Relaxed point defects in WSc6N8 (R-3m)

Each is one defect in a periodic cell, named by the atoms that it adds and removes. Nearby atoms may have rearranged, and its site needn't be the most stable one. Unless it was free, the lattice is the bulk crystal's, which may come from another functional.

One interstitial He atom (HeN16Sc12W2), relaxed in r2SCAN with the lattice free:
31
Lattice="3.2138 5.5665 0 -0.001 -11.1324 -0.0009 -0.0001 -18.5549 -10.3648" pbc="T T T"
W 3.163 -16.67 -9.936
N 1.36 -23.051 -9.023
N 1.753 -17.485 -9.025
N 3.163 -15.042 -9.025
N 3.163 -20.381 -8.935
Sc 3.162 -12.958 -8.008
Sc 1.596 -21.286 -7.741
Sc 3.163 -18.571 -7.741
Sc 1.517 -15.72 -7.741
N 1.544 -19.447 -6.534
N 1.57 -13.88 -6.534
N 3.164 -11.119 -6.534
N 3.163 -16.67 -6.403
Sc 1.557 -17.598 -5.207
Sc 3.164 -14.815 -5.207
Sc 1.557 -12.032 -5.207
Sc 3.164 -9.249 -5.207
N 3.165 -1.827 -4.01
N 1.545 -10.184 -3.88
N 3.165 -7.379 -3.88
N 1.571 -4.618 -3.879
Sc 1.597 -8.344 -2.673
Sc 1.519 -2.778 -2.672
Sc 3.165 0.073 -2.672
Sc 3.165 -5.538 -2.404
N 3.165 1.883 -1.477
N 1.361 -6.581 -1.389
N 3.166 -3.455 -1.389
N 1.755 -1.013 -1.389
W 3.165 -1.827 -0.477
He 3.167 -5.54 -0.042
